Relaxed surfaces of GeSi3 (P-4m2)

Miller indices refer to the conventional cell with roughly a = 3.9 Å, c = 5.5 Å. A slab's termination, or an adsorbate's site, needn't be the most stable one. Unless it was free, the lattice is the bulk crystal's, which may come from another functional.

A (001) slab (6 Ge and 18 Si atoms), relaxed in r2SCAN+rVV10 with the first 8 atoms held:
24
Lattice="3.8769 0 0 0 7.7538 0 0 0 28.9493" pbc="T T F"
Ge 0 0 12.432
Ge 0 3.877 12.432
Si 1.938 0 13.829
Si 1.938 3.877 13.829
Si 1.938 1.938 15.173
Si 1.938 5.815 15.173
Si 0 1.938 16.517
Si 0 5.815 16.517
Ge 0 4.25 6.767
Ge 0 6.598 7.481
Si 1.938 3.957 8.256
Si 1.938 7.677 8.347
Si 1.938 1.973 9.583
Si 1.938 5.737 9.789
Si 0 1.931 10.972
Si 0 5.82 11.092
Ge 0 3.88 17.845
Ge 0 7.749 17.988
Si 1.938 3.814 19.195
Si 1.938 0.015 19.442
Si 1.938 2.037 20.724
Si 1.938 5.716 20.68
Si 0 4.652 21.414
Si 0 2.455 22.048

A (211) slab (7 Ge and 21 Si atoms), relaxed in r2SCAN+rVV10 with the first 12 atoms held:
28
Lattice="6.7144 0 0 -2.2374 7.4234 0 0 0 24.2397" pbc="T T F"
Si 3.335 1.025 10.256
Si 2.26 4.711 10.272
Si 1.119 0.338 10.677
Ge 0 4.049 10.677
Si 0.021 2.012 11.925
Si -1.14 5.75 11.909
Ge 4.476 1.35 12.33
Si 3.357 5.062 12.33
Si 3.335 3.05 13.562
Si 2.26 6.736 13.578
Si 1.119 2.362 13.984
Ge 0 6.074 13.984
Ge -0.17 1.906 6.985
Si 0.914 7.082 6.986
Si 2.108 1.727 7.567
Si -0.828 5.881 7.829
Si -1.016 3.632 8.509
Si 6.666 0.064 8.604
Si 3.418 3.058 9.002
Ge 2.205 6.754 9.02
Si 1.179 0.364 15.249
Si -0.056 3.988 15.267
Si 3.448 7.057 15.636
Ge 4.338 3.432 15.732
Si 4.111 1.143 16.419
Si 1.178 5.345 16.707
Si 3.414 5.206 17.108
Ge 2.303 0.019 17.427

A (320) slab (20 Ge and 60 Si atoms), relaxed in r2SCAN+rVV10:
80
Lattice="10.9641 0 0 0 13.9783 0 0 0 24.6525" pbc="T T F"
Ge 0.665 2.54 7.298
Si 6.162 9.597 7.407
Si 3.304 6.302 7.751
Si 3.56 13.256 7.811
Ge 5.333 0.937 7.86
Si 8.747 5.262 7.94
Si 1.565 7.857 8.041
Si 8.964 12.345 7.963
Si 2.491 4.128 8.094
Si 4.346 11.05 8.095
Ge 10.371 7.006 8.538
Si 1.546 0.496 8.59
Ge 5.369 7.508 8.58
Si 7.415 0.036 8.69
Si 9.845 3.355 8.913
Si 7.923 10.394 8.918
Si 4.231 2.844 9.108
Si 2.597 9.802 9.141
Si 7.005 5.911 9.494
Ge 10.858 12.889 9.474
Si 1.655 5.936 9.697
Ge 5.246 12.942 9.775
Si 8.392 1.731 10.026
Si 9.386 8.721 9.962
Si 2.737 1.509 10.344
Si 4.09 8.465 10.367
Ge 5.552 4.25 10.55
Si 1.335 11.231 10.558
Ge 0.062 4.363 10.739
Si 6.811 11.332 10.746
Si 9.606 0.077 11.172
Si 8.193 7.093 11.169
Si 2.819 6.898 11.503
Si 3.991 13.954 11.535
Ge 10.944 9.614 11.636
Si 6.908 2.668 11.677
Si 1.402 2.706 11.825
Ge 5.479 9.688 11.83
Si 9.649 5.573 12.294
Si 8.141 12.539 12.297
Si 4.167 5.179 12.359
Si 2.659 12.192 12.356
Ge 10.961 1.065 12.823
Si 6.884 8.046 12.828
Ge 5.462 1.138 13.016
Si 1.426 8.084 12.976
Si 9.473 10.777 13.117
Si 8.301 3.855 13.15
Si 2.711 3.66 13.483
Si 4.124 10.675 13.481
Ge 5.544 6.39 13.914
Si 1.329 13.399 13.907
Ge 0.07 6.502 14.102
Si 6.817 13.5 14.094
Si 9.572 2.288 14.285
Si 8.219 9.244 14.308
Si 2.91 9.021 14.627
Si 3.904 2.032 14.691
Ge 10.728 11.789 14.877
Si 7.137 4.816 14.955
Si 1.523 4.841 15.159
Ge 5.376 11.842 15.179
Si 8.079 0.951 15.512
Si 9.713 7.908 15.545
Si 2.441 0.359 15.735
Si 4.363 7.397 15.739
Si 1.933 10.716 15.962
Ge 10.851 3.244 16.072
Ge 4.889 3.746 16.115
Si 7.028 10.257 16.062
Si 7.048 2.895 16.612
Si 7.973 6.625 16.559
Si 9.828 13.681 16.558
Si 3.265 5.491 16.713
Si 3.482 12.386 16.69
Ge 10.815 9.815 16.792
Si 9.042 11.474 16.842
Si 8.786 4.451 16.902
Si 0.68 1.155 17.245
Ge 6.147 8.213 17.355

A (101) slab (5 Ge and 15 Si atoms), relaxed in r2SCAN+rVV10 with the first 4 atoms held:
20
Lattice="3.8769 0 0 0 6.7144 0 0 0 27.3678" pbc="T T F"
Ge 0 2.237 13.281
Si 1.938 5.595 13.281
Si 1.938 3.378 14.087
Si 0 6.692 14.057
Ge 0 0.053 6.561
Si 1.938 3.281 7.532
Si 1.938 0.974 7.716
Si 0 4.587 7.655
Si 1.938 1.114 10.093
Ge 0 4.455 10.119
Si 0 2.194 10.888
Si 1.938 5.614 10.918
Ge 0 6.709 16.377
Si 1.938 3.343 16.539
Si 1.938 1.049 17.283
Si 0 4.503 17.255
Si 1.938 0.046 19.498
Ge 0 5.329 19.528
Si 1.938 2.217 20.3
Si 0 3.307 20.849

A (104) slab (16 Ge and 48 Si atoms), relaxed in r2SCAN+rVV10 with the first 24 atoms held:
64
Lattice="7.7538 0 0 0 16.448 0 0 0 23.5911" pbc="T T F"
Si 0 3.189 10.156
Si 3.877 3.189 10.156
Si 1.938 15.534 10.18
Si 5.815 15.534 10.18
Ge 0 5.482 10.826
Ge 3.877 5.482 10.826
Si 1.938 9.603 10.851
Si 5.815 9.603 10.851
Si 0 15.982 11.448
Si 3.877 15.982 11.448
Si 1.938 11.879 11.473
Si 5.815 11.879 11.473
Ge 0 1.827 12.119
Ge 3.877 1.827 12.119
Si 1.938 5.948 12.143
Si 5.815 5.948 12.143
Si 0 12.327 12.74
Si 3.877 12.327 12.74
Si 1.938 8.224 12.765
Si 5.815 8.224 12.765
Si 1.938 2.293 13.436
Si 5.815 2.293 13.436
Ge 0 14.62 13.411
Ge 3.877 14.62 13.411
Ge 3.87 15.64 6.826
Si 6.549 4.089 7.16
Si 1.912 6.454 7.456
Si 7.074 10.791 7.518
Si 1.089 4.335 7.64
Ge 7.705 15.592 7.622
Si 5.926 6.076 8.028
Si 2.026 0.239 8.148
Si 4.831 11.058 8.128
Ge 3.877 13.256 8.101
Si 5.662 0.272 8.153
Ge 7.73 13.075 8.264
Si 3.842 6.812 8.797
Si 0.099 7.036 8.842
Si 1.952 2.558 8.857
Si 5.832 2.601 8.854
Ge 3.893 9.189 9.458
Ge 7.735 9.363 9.453
Si 1.971 13.262 9.568
Si 5.788 13.3 9.619
Si 1.972 4.537 13.999
Si 5.821 4.549 14.034
Si 0.014 8.435 14.079
Si 3.85 8.511 14.146
Ge 7.698 10.757 14.733
Ge 3.946 10.922 14.743
Si 1.924 15.229 14.782
Si 5.798 15.294 14.787
Si 0.001 4.449 15.398
Si 3.88 4.677 15.357
Si 1.861 1.146 15.477
Si 5.944 1.185 15.482
Si 1.88 11.788 15.535
Ge 0.918 6.663 15.589
Si 3.883 2.273 15.886
Si 6.692 13.503 15.958
Si 5.86 11.386 16.148
Ge 3.358 7.048 16.228
Si 1.237 13.732 16.484
Si 0.048 2.261 16.629

A (203) slab (8 Ge and 24 Si atoms), relaxed in r2SCAN+rVV10 with the first 12 atoms held:
32
Lattice="3.8769 0 0 0 15.9838 0 0 0 24.8506" pbc="T T F"
Si 1.938 14.121 10.626
Ge 0 3.76 10.939
Si 0 1.392 11.252
Si 1.938 7.051 11.604
Si 1.938 4.719 11.955
Ge 0 10.342 12.269
Si 0 7.973 12.582
Si 1.938 13.632 12.934
Si 1.938 11.3 13.285
Ge 0 0.939 13.598
Si 0 14.555 13.912
Si 1.938 4.23 14.263
Ge 0 14.867 7.28
Si 1.938 0.258 7.874
Ge 0 6.387 8.026
Si 1.938 2.556 8.178
Si 0 3.89 8.527
Si 1.938 7.272 9.228
Si 1.938 9.647 9.317
Ge 0 13.361 9.439
Si 0 10.876 9.798
Si 1.938 0.507 10.27
Si 1.938 1.838 14.644
Ge 0 7.487 15.063
Si 0 4.961 15.401
Si 1.938 8.746 15.663
Si 1.938 11.143 15.675
Ge 0 14.563 16.324
Si 1.938 0.002 16.652
Si 0 12.06 16.747
Si 1.938 2.284 17.066
Si 0 3.601 17.448

A (211) slab (14 Ge and 42 Si atoms), relaxed in r2SCAN+rVV10 with the first 20 atoms held:
56
Lattice="7.7533 0 0 3.8751 12.8575 0 0 0 25.4716" pbc="T T F"
Si 3.858 5.828 11.504
Si 7.772 5.862 11.488
Si 5.795 12.257 11.504
Si 9.709 12.29 11.488
Ge 1.939 1.754 11.909
Si 5.815 1.754 11.909
Ge 3.876 8.182 11.909
Si 7.753 8.182 11.909
Si 3.895 2.355 13.141
Si 5.833 8.784 13.141
Si 7.735 2.321 13.157
Si 9.672 8.75 13.157
Si 3.877 4.676 13.562
Ge 7.753 4.676 13.562
Si 5.814 11.105 13.562
Ge 9.691 11.105 13.562
Si 5.796 5.244 14.81
Si 1.957 5.277 14.794
Si 3.895 11.706 14.794
Si 7.734 11.672 14.81
Ge 5.728 11.271 6.933
Si 9.712 11.53 7.796
Si 7.607 12.547 7.944
Ge 7.746 2.303 8.101
Si 3.974 12.639 8.142
Si 5.856 9.197 8.504
Si 8.873 6.847 8.559
Si 6.601 6.95 8.616
Ge 9.717 9.141 8.557
Si 3.866 1.793 9.006
Si 5.934 2.732 9.72
Si 1.82 2.803 9.698
Si 3.951 9.363 9.87
Si 7.741 9.365 9.897
Si 1.926 5.235 10.19
Ge 5.817 5.209 10.178
Si 3.864 11.659 10.294
Ge 7.759 11.818 10.271
Ge 5.834 7.576 15.156
Si 9.661 7.569 15.156
Si 7.728 1.24 15.325
Ge 3.874 1.258 15.269
Si 3.846 7.916 16.431
Si 7.768 7.81 16.525
Si 5.795 1.941 16.591
Si 1.891 1.965 16.568
Si 7.664 10.195 16.906
Ge 3.902 10.41 16.936
Si 5.893 4.393 16.984
Ge 1.791 4.413 17.054
Si 3.871 5.562 17.282
Si 9.55 11.351 17.548
Si 2.809 0.279 17.882
Si 7.675 5.715 18.025
Si 5.878 11.032 18.181
Ge 5.156 0.561 18.517

A (321) slab (20 Ge and 60 Si atoms), relaxed in r2SCAN+rVV10 with the first 28 atoms held:
80
Lattice="7.7533 0 0 3.8741 20.1437 0 0 0 24.4515" pbc="T T F"
Si 5.796 1.847 10.384
Si 1.957 1.883 10.374
Si 3.857 11.919 10.384
Si 7.771 11.955 10.374
Si 1.938 4.104 11.171
Ge 5.815 4.104 11.171
Ge 3.875 14.175 11.171
Si 7.752 14.175 11.171
Si 3.895 8.225 11.429
Si 7.734 8.189 11.439
Si 5.794 18.261 11.439
Si 9.708 18.297 11.429
Ge 1.939 0.373 12.226
Si 5.815 0.373 12.226
Si 3.876 10.445 12.226
Ge 7.752 10.445 12.226
Si 3.858 4.459 12.495
Si 7.772 4.495 12.484
Si 9.671 14.531 12.495
Si 5.832 14.566 12.484
Ge 3.876 6.715 13.281
Si 7.753 6.715 13.281
Si 5.813 16.787 13.281
Ge 9.69 16.787 13.281
Si 7.735 0.728 13.55
Si 3.895 0.764 13.54
Si 5.795 10.8 13.55
Si 9.709 10.836 13.54
Ge 5.857 18.143 6.808
Si 9.002 13.428 7.16
Si 3.154 2.897 7.396
Si 9.682 18.148 7.668
Si 7.826 5.315 7.84
Si 6.747 13.64 7.763
Si 0.874 3.176 7.918
Ge 9.686 15.673 8.008
Si 5.857 15.797 7.967
Si 4.006 19.096 8.191
Si 7.66 19.193 8.176
Ge 3.866 4.862 8.366
Si 5.105 9.44 8.394
Si 2.855 9.728 8.802
Si 9.666 11.886 8.944
Si 3.864 1.338 9.029
Ge 7.72 1.282 9.001
Ge 5.813 11.706 8.979
Si 5.943 5.581 9.26
Si 1.878 5.671 9.313
Si 3.93 15.667 9.325
Si 7.75 15.699 9.409
Si 5.782 7.839 10.063
Ge 1.946 7.92 10.096
Si 3.872 17.835 10.182
Ge 7.75 17.907 10.215
Si 3.889 2.951 14.277
Ge 7.767 2.982 14.322
Si 9.725 13.01 14.347
Ge 5.807 13.116 14.361
Si 5.809 6.856 14.677
Si 1.931 6.966 14.676
Si 3.864 17.242 14.705
Si 7.728 17.31 14.666
Si 5.739 9.131 15.373
Ge 2.024 9.318 15.474
Si 3.992 19.592 15.494
Ge 7.672 19.622 15.581
Si 1.97 2.874 15.713
Si 5.783 3.019 15.653
Si 7.805 13.416 15.669
Si 3.803 13.588 15.716
Si 2.855 5.045 15.884
Si 8.747 15.587 15.89
Si 5.868 0.584 16.012
Si 7.646 10.098 16.247
Ge 5.193 5.313 16.638
Ge 3.304 15.811 16.652
Si 1.912 0.527 16.759
Si 4.751 11.751 16.797
Si 3.983 9.605 16.879
Ge 7.101 11.983 17.548

A (102) slab (7 Ge and 21 Si atoms), relaxed in r2SCAN+rVV10 with the first 14 atoms held:
28
Lattice="3.8769 0 0 0 9.496 0 0 0 29.5454" pbc="T T F"
Si 0 0.776 11.405
Ge 0 3.165 11.426
Si 1.938 6.33 12.545
Si 1.938 3.971 12.567
Si 0 7.106 13.643
Ge 0 -0.001 13.664
Si 1.938 0.806 14.805
Si 1.938 3.164 14.783
Si 0 3.94 15.881
Ge 0 6.33 15.903
Si 1.938 7.136 17.043
Si 1.938 9.495 17.022
Si 0 0.775 18.119
Ge 0 3.164 18.141
Ge 0 8.527 7.154
Si 1.938 0.318 7.983
Si 1.938 2.612 8.492
Si 0 3.903 9.045
Ge 0 6.528 9.016
Si 1.938 7.082 10.335
Si 1.938 9.471 10.344
Si 1.938 3.946 19.281
Si 1.938 6.359 19.253
Ge 0 0.177 20.511
Si 0 6.902 20.508
Si 1.938 1.579 21.063
Si 1.938 3.84 21.698
Si 0 5.115 22.253

A (101) slab (10 Ge and 30 Si atoms), relaxed in r2SCAN+rVV10 with the first 16 atoms held:
40
Lattice="3.8769 0 0 0 13.4288 0 0 0 29.757" pbc="T T F"
Ge 0 -0.001 12.505
Si 1.938 3.356 12.505
Ge 0 6.713 12.505
Si 1.938 10.07 12.505
Si 1.938 1.139 13.311
Si 0 4.454 13.281
Si 1.938 7.854 13.311
Si 0 11.168 13.281
Si 1.938 1.118 15.67
Ge 0 4.475 15.67
Si 1.938 7.832 15.67
Ge 0 11.189 15.67
Si 0 2.215 16.446
Si 0 8.929 16.446
Si 1.938 5.615 16.476
Si 1.938 12.33 16.476
Si 0 2.876 6.862
Si 1.938 4.074 7.574
Ge 0 8.801 8.97
Ge 0 2.186 9.251
Si 1.938 5.517 9.378
Si 1.938 12.011 9.888
Si 0 6.648 10.088
Si 1.938 9.731 10.07
Si 0 13.301 10.069
Si 1.938 3.244 10.199
Ge 0 2.212 18.803
Si 1.938 5.58 18.827
Si 1.938 12.269 18.818
Ge 0 8.899 18.922
Si 0 13.363 19.625
Si 1.938 3.32 19.651
Si 0 6.587 19.719
Si 1.938 10.093 19.713
Si 1.938 2.284 21.938
Si 1.938 4.559 21.948
Si 0 11.967 21.917
Ge 0 0.889 22.004
Si 1.938 10.669 22.034
Ge 0 5.958 22.112

A (114) slab (9 Ge and 27 Si atoms), relaxed in r2SCAN+rVV10:
36
Lattice="5.4827 0 0 0 12.2595 0 0 0 24.8856" pbc="T T F"
Ge 4.714 6.944 7.433
Si 2.924 1.016 7.464
Si 2.077 11.096 7.816
Si 3.731 9.303 8.161
Si 1.925 2.948 8.437
Ge 2.873 5.225 8.615
Si 5.443 10.837 8.767
Si 4.305 0.588 9.301
Si 1.056 6.766 9.279
Ge 0.08 2.548 9.921
Si 2.513 8.515 10.019
Si 4.059 4.321 10.594
Si 1.318 10.411 10.664
Ge 2.803 0.018 11.167
Si 5.441 6.121 11.246
Si 4.009 7.916 11.745
Si 1.388 1.852 11.839
Si 2.742 3.677 12.443
Ge 5.306 9.807 12.443
Si 1.388 5.502 13.046
Si 4.009 11.698 13.14
Si 5.441 1.233 13.64
Ge 2.803 7.336 13.719
Si 1.318 9.202 14.222
Si 4.059 3.034 14.291
Si 2.513 11.098 14.866
Ge 0.08 4.806 14.965
Si 1.056 0.589 15.606
Si 4.305 6.766 15.584
Si 5.443 8.777 16.118
Ge 2.873 2.129 16.271
Si 1.925 4.406 16.449
Si 3.731 10.311 16.725
Si 2.077 8.517 17.069
Si 2.924 6.338 17.422
Ge 4.714 0.41 17.453

A (312) slab (10 Ge and 30 Si atoms), relaxed in r2SCAN+rVV10 with the first 16 atoms held:
40
Lattice="7.7533 0 0 -0.001 9.496 0 0 0 23.9937" pbc="T T F"
Si 0 0 10.318
Ge 3.877 0 10.318
Si 0.018 7.138 10.307
Si 3.858 7.107 10.329
Si 1.92 0.777 11.448
Si 5.834 0.807 11.427
Ge 1.939 3.166 11.437
Si 5.815 3.166 11.437
Si 3.895 3.972 12.546
Si 7.735 3.942 12.567
Ge 0 6.331 12.556
Si 3.877 6.331 12.556
Si 1.939 0.001 13.676
Ge 5.816 0.001 13.676
Si 1.957 7.138 13.665
Si 5.796 7.107 13.686
Si 5.936 0.104 6.752
Si 1.244 7.074 7.046
Si 6.732 7.612 7.525
Ge 1.837 9.272 7.487
Ge 0.001 3.354 7.659
Si 3.988 0.691 7.982
Si 7.67 1 8.107
Si 3.861 2.963 8.543
Si 1.839 3.951 9.134
Si 5.931 3.873 9.156
Si 1.928 6.316 9.202
Ge 5.773 6.258 9.2
Si 0.012 0.796 14.818
Si 3.828 0.825 14.808
Si 7.65 3.168 14.806
Ge 4.002 3.215 14.89
Si 1.902 4.168 15.45
Si 5.744 6.144 15.911
Ge 1.995 6.479 16.017
Si 5.898 3.827 16.247
Si 7.582 7.424 16.462
Si 4.79 9.049 16.493
Ge 7.109 0.136 17.109
Si 4.008 7.052 17.255
